Relaxed point defects in ZrO2 (P21/c)

Each is one defect in a periodic cell, named by the atoms that it adds and removes. Nearby atoms may have rearranged, and its site needn't be the most stable one. Unless it was free, the lattice is the bulk crystal's, which may come from another functional.

Pd in place of one Zr atom (O48PdZr23), loosely relaxed in HSE06:
72
Lattice="6.0163 -5.2254 -5.2712 6.0163 5.2254 -5.2712 3.4307 0 10.5131" pbc="T T T"
O 8.54 0.899 -7.083
Zr 10.234 -0.233 -6.79
Zr 7.299 -2.869 -6.375
Zr 7.357 2.432 -6.377
O 9.036 -1.759 -6.033
O 10.924 1.28 -5.434
O 11.365 -1.281 -5.163
O 6.236 -1.205 -5.155
O 6.249 4.139 -5.091
O 8.095 1.762 -4.462
O 7.998 -3.593 -4.422
Zr 9.762 -2.435 -4.161
Zr 9.833 2.824 -4.197
Zr 12.066 0.207 -3.771
Zr 6.91 0.247 -3.745
O 8.618 -0.885 -3.45
O 5.396 -3.941 -2.823
O 10.486 1.339 -2.795
O 5.355 1.391 -2.751
O 10.95 -1.351 -2.537
O 5.805 -1.347 -2.53
O 5.905 3.917 -2.51
O 12.799 0.893 -1.883
O 7.706 -4.332 -1.844
O 2.525 0.891 -1.845
O 7.674 0.881 -1.833
Zr 9.404 -0.212 -1.553
Zr 4.235 -0.207 -1.549
Zr 14.566 -0.144 -1.549
Zr 6.473 -2.8 -1.133
Zr 6.507 2.387 -1.084
O 3.071 -1.73 -0.815
O 8.214 -1.737 -0.836
O 8.218 3.516 -0.811
O 4.917 1.263 -0.12
O 10.072 1.278 -0.145
O 5.397 -1.274 0.098
O 10.54 -1.257 0.101
O 7.248 -3.512 0.746
O 7.259 1.728 0.788
O 12.4 1.722 0.779
Zr 8.967 -2.39 1.071
Zr 8.972 2.855 1.1
Zr 6.059 0.224 1.509
Zr 11.207 0.226 1.514
O 2.671 -0.865 1.826
O 7.772 -0.89 1.81
Pd 0.979 0.118 1.797
O 7.767 4.345 1.81
O 12.924 -0.903 1.858
O 9.667 -3.891 2.42
O 4.49 1.334 2.499
O 9.654 1.351 2.487
O 4.951 -1.346 2.734
O 10.089 -1.345 2.732
O 10.102 3.894 2.747
O 6.829 0.919 3.395
Zr 3.448 -0.232 3.744
Zr 8.536 -0.203 3.716
Zr 5.656 2.416 4.142
Zr 5.636 -2.835 4.151
O 7.289 -1.653 4.454
O 7.377 3.537 4.45
O 9.039 -3.75 4.912
O 4.084 1.28 5.1
O 9.215 1.339 5.115
O 4.526 -1.262 5.379
O 6.416 1.755 6.033
Zr 8.139 -2.413 6.302
Zr 8.144 2.901 6.327
Zr 5.241 0.239 6.759
O 6.93 -0.882 7.073

Pd in place of one Zr atom (O48PdZr23, charge -1, atomic moments summing to 1 μB), loosely relaxed in HSE06:
72
Lattice="6.0163 -5.2254 -5.2712 6.0163 5.2254 -5.2712 3.4307 0 10.5131" pbc="T T T"
O 8.528 0.914 -7.097
Zr 10.252 -0.225 -6.812
Zr 7.341 -2.858 -6.358
Zr 7.341 2.438 -6.367
O 9.058 -1.706 -6.073
O 10.931 1.282 -5.425
O 6.235 -1.209 -5.155
O 11.387 -1.262 -5.142
O 6.231 4.066 -5.117
O 8.07 -3.443 -4.488
O 8.096 1.764 -4.46
Zr 9.765 -2.412 -4.185
Zr 9.838 2.832 -4.197
Zr 6.915 0.239 -3.751
Zr 12.067 0.214 -3.76
O 8.642 -0.85 -3.447
O 5.38 -3.941 -2.805
O 5.348 1.314 -2.774
O 10.491 1.35 -2.785
O 5.821 -1.367 -2.533
O 10.96 -1.333 -2.516
O 5.739 3.788 -2.451
O 2.539 0.888 -1.854
O 12.807 0.893 -1.868
O 7.73 -4.316 -1.813
O 7.67 0.883 -1.831
Zr 4.243 -0.223 -1.559
Zr 9.4 -0.21 -1.547
Zr 14.574 -0.16 -1.534
Zr 6.484 -2.826 -1.138
Zr 6.478 2.38 -1.096
O 3.069 -1.732 -0.816
O 8.212 -1.727 -0.827
O 8.206 3.511 -0.82
O 4.918 1.262 -0.133
O 10.068 1.283 -0.142
O 5.4 -1.268 0.093
O 10.533 -1.256 0.108
O 7.245 -3.498 0.771
O 7.251 1.735 0.8
O 12.399 1.729 0.775
Zr 8.971 -2.39 1.08
Zr 8.962 2.858 1.093
Zr 6.055 0.228 1.513
Zr 11.202 0.235 1.518
O 2.697 -0.87 1.821
O 7.773 -0.884 1.811
O 12.9 -0.884 1.819
Pd 0.989 0.105 1.791
O 7.773 4.352 1.815
O 9.672 -3.893 2.425
O 4.499 1.345 2.493
O 9.635 1.362 2.488
O 4.974 -1.343 2.735
O 10.086 -1.336 2.734
O 10.108 3.896 2.737
O 6.827 0.915 3.404
Zr 3.431 -0.227 3.73
Zr 8.536 -0.207 3.72
Zr 5.647 2.417 4.141
Zr 5.639 -2.832 4.153
O 7.355 3.535 4.449
O 7.298 -1.661 4.453
O 9.059 -3.764 4.92
O 4.081 1.279 5.104
O 9.212 1.322 5.114
O 4.519 -1.261 5.372
O 6.409 1.742 6.034
Zr 8.154 -2.434 6.309
Zr 8.131 2.889 6.346
Zr 5.236 0.231 6.761
O 6.927 -0.903 7.072

Pd in place of one Zr atom (O48PdZr23, charge -2), loosely relaxed in HSE06:
72
Lattice="6.0163 -5.2254 -5.2712 6.0163 5.2254 -5.2712 3.4307 0 10.5131" pbc="T T T"
O 8.56 0.845 -7.087
Zr 10.317 -0.225 -6.831
Zr 7.348 2.429 -6.386
Zr 7.345 -2.886 -6.343
O 9.095 -1.761 -6.09
O 10.916 1.274 -5.384
O 6.177 3.843 -5.363
O 6.267 -1.262 -5.156
O 11.413 -1.269 -5.187
O 8.05 -3.447 -4.399
O 8.08 1.786 -4.432
Zr 9.802 -2.407 -4.19
Zr 9.834 2.856 -4.166
Zr 12.106 0.247 -3.785
Zr 6.925 0.214 -3.749
O 8.671 -0.837 -3.474
O 10.477 1.343 -2.766
O 5.367 1.355 -2.768
O 5.405 -3.885 -2.743
O 10.973 -1.343 -2.555
O 5.848 -1.359 -2.533
O 5.884 3.866 -2.547
O 7.65 0.809 -1.797
O 12.779 0.818 -1.83
O 2.538 0.853 -1.833
Zr 4.268 -0.231 -1.561
Zr 9.426 -0.212 -1.553
Zr 14.587 -0.208 -1.574
O 7.633 -4.492 -1.068
Zr 6.497 -2.833 -1.056
Zr 6.5 2.391 -1.123
O 8.267 -1.793 -0.852
O 8.3 3.344 -0.895
O 3.096 -1.762 -0.839
O 4.922 1.26 -0.126
O 10.092 1.272 -0.135
O 5.404 -1.255 0.081
O 10.552 -1.245 0.103
O 7.219 1.789 0.823
O 12.405 1.751 0.79
O 7.108 -3.239 1.052
Zr 8.972 -2.392 1.102
Zr 8.994 2.825 1.056
Zr 6.049 0.22 1.527
Zr 11.246 0.222 1.515
O 7.823 4.394 1.739
O 12.967 -0.882 1.796
O 2.733 -0.804 1.811
O 7.855 -0.76 1.753
Pd 1.032 0.231 1.819
O 9.681 -3.903 2.44
O 4.46 1.349 2.522
O 9.668 1.353 2.487
O 10.155 3.876 2.648
O 5.014 -1.356 2.71
O 10.106 -1.371 2.737
O 6.815 0.887 3.418
Zr 8.55 -0.217 3.708
Zr 3.325 -0.191 3.765
Zr 5.643 -2.831 4.114
Zr 5.63 2.407 4.15
O 7.344 -1.712 4.402
O 7.293 3.534 4.417
O 9.069 -3.832 4.932
O 9.226 1.234 5.11
O 4.114 1.301 5.155
O 4.527 -1.24 5.329
O 6.442 1.735 6.037
Zr 8.182 -2.449 6.316
Zr 8.172 2.877 6.287
Zr 5.246 0.221 6.745
O 6.971 -0.888 7.041

Pd in place of one Zr atom (O48PdZr23, charge -3, atomic moments summing to 1 μB), loosely relaxed in HSE06:
72
Lattice="6.0163 -5.2254 -5.2712 6.0163 5.2254 -5.2712 3.4307 0 10.5131" pbc="T T T"
O 8.493 0.809 -7.077
Zr 10.344 -0.198 -6.856
Zr 7.356 2.374 -6.385
Zr 7.405 -2.846 -6.319
O 9.118 -1.711 -6.113
O 10.959 1.238 -5.337
O 6.13 3.756 -5.302
O 6.26 -1.272 -5.158
O 11.46 -1.256 -5.15
O 8.094 1.768 -4.458
O 8.098 -3.215 -4.399
Zr 9.846 -2.353 -4.194
Zr 9.863 2.836 -4.174
Zr 4.739 -2.468 -4.136
Zr 6.928 0.207 -3.764
Zr 12.077 0.233 -3.735
O 8.716 -0.774 -3.47
O 5.359 1.276 -2.79
O 10.503 1.358 -2.738
O 5.152 -3.764 -2.605
O 5.888 -1.333 -2.541
O 10.977 -1.329 -2.515
O 5.682 3.727 -2.464
O 2.6 0.91 -1.872
O 7.668 0.866 -1.823
O 12.815 0.864 -1.827
O 7.682 -4.357 -1.594
Zr 4.276 -0.25 -1.567
Zr 14.571 -0.227 -1.552
Zr 9.396 -0.213 -1.535
Zr 6.487 -2.881 -1.137
Zr 6.469 2.384 -1.124
O 3.1 -1.786 -0.86
O 8.238 -1.739 -0.83
O 8.229 3.431 -0.843
O 4.917 1.261 -0.138
O 10.064 1.266 -0.129
O 5.405 -1.261 0.092
O 10.544 -1.266 0.114
Pd 1.184 0.139 0.799
O 7.236 1.745 0.822
O 12.368 1.753 0.809
O 7.217 -3.424 0.888
Zr 8.981 -2.409 1.086
Zr 8.975 2.83 1.068
Zr 6.054 0.208 1.523
Zr 11.216 0.216 1.522
O 2.798 -0.878 1.804
O 7.816 -0.85 1.787
O 12.923 -0.87 1.763
O 7.806 4.362 1.797
O 9.68 -3.92 2.468
O 4.504 1.361 2.494
O 9.63 1.35 2.488
O 5.057 -1.356 2.736
O 10.099 -1.377 2.738
O 10.145 3.876 2.695
O 6.826 0.88 3.422
Zr 3.302 -0.204 3.67
Zr 8.544 -0.247 3.725
Zr 5.624 2.384 4.145
Zr 5.634 -2.818 4.157
O 7.337 -1.716 4.438
O 7.274 3.527 4.426
O 9.051 -3.854 5.004
O 9.216 1.206 5.114
O 4.076 1.278 5.139
O 4.515 -1.267 5.356
O 6.403 1.711 6.031
Zr 8.116 2.84 6.353
Zr 5.219 0.205 6.758
O 6.945 -0.903 7.059

Pd in place of one Zr atom (O48PdZr23, charge -4), loosely relaxed in HSE06:
72
Lattice="6.0163 -5.2254 -5.2712 6.0163 5.2254 -5.2712 3.4307 0 10.5131" pbc="T T T"
O 8.473 0.822 -7.085
Zr 10.331 -0.202 -6.84
Zr 7.368 -2.865 -6.427
Zr 7.346 2.418 -6.368
O 9.088 -1.691 -6.147
O 10.906 1.225 -5.308
O 6.173 3.84 -5.317
O 6.29 -1.277 -5.171
O 11.421 -1.3 -5.145
O 8.229 -3.469 -4.722
O 8.089 1.745 -4.452
Zr 4.766 -2.489 -4.17
Zr 9.812 -2.399 -4.23
Zr 9.847 2.835 -4.152
Zr 6.92 0.196 -3.767
Zr 12.108 0.229 -3.781
O 8.675 -0.859 -3.472
Pd 7.535 -4.181 -3.03
O 5.368 1.297 -2.808
O 10.488 1.337 -2.729
O 5.045 -3.74 -2.586
O 5.854 -1.314 -2.544
O 10.982 -1.324 -2.526
O 5.688 3.742 -2.466
O 2.567 0.873 -1.932
O 7.661 0.815 -1.818
O 12.804 0.82 -1.822
Zr 4.26 -0.247 -1.588
Zr 9.417 -0.231 -1.548
Zr 14.605 -0.211 -1.542
Zr 6.451 -2.854 -1.06
Zr 6.479 2.382 -1.14
O 7.409 -4.667 -1.044
O 8.301 3.314 -0.876
O 3.082 -1.76 -0.844
O 8.236 -1.777 -0.82
O 4.943 1.244 -0.177
O 10.081 1.25 -0.125
O 5.383 -1.255 0.085
O 10.55 -1.263 0.091
O 7.226 1.771 0.826
O 12.391 1.751 0.777
O 7.13 -3.269 1.046
Zr 8.966 -2.391 1.081
Zr 8.986 2.822 1.063
Zr 6.063 0.212 1.515
Zr 11.229 0.23 1.516
O 12.931 -0.857 1.741
O 7.858 -0.776 1.759
O 7.834 4.385 1.752
O 2.774 -0.964 1.872
O 9.68 -3.906 2.416
O 4.575 1.359 2.467
O 9.63 1.371 2.487
O 5.086 -1.356 2.74
O 10.097 -1.356 2.699
O 10.158 3.888 2.675
O 6.845 0.878 3.434
Zr 3.273 -0.24 3.688
Zr 8.553 -0.225 3.713
Zr 5.651 -2.837 4.127
Zr 5.638 2.396 4.128
O 7.363 -1.726 4.394
O 7.306 3.524 4.398
O 9.11 -3.838 4.946
O 9.213 1.225 5.113
O 4.073 1.284 5.096
O 4.536 -1.277 5.351
O 6.414 1.738 6.016
Zr 8.169 2.888 6.32
Zr 5.243 0.208 6.709
O 6.961 -0.906 7.011
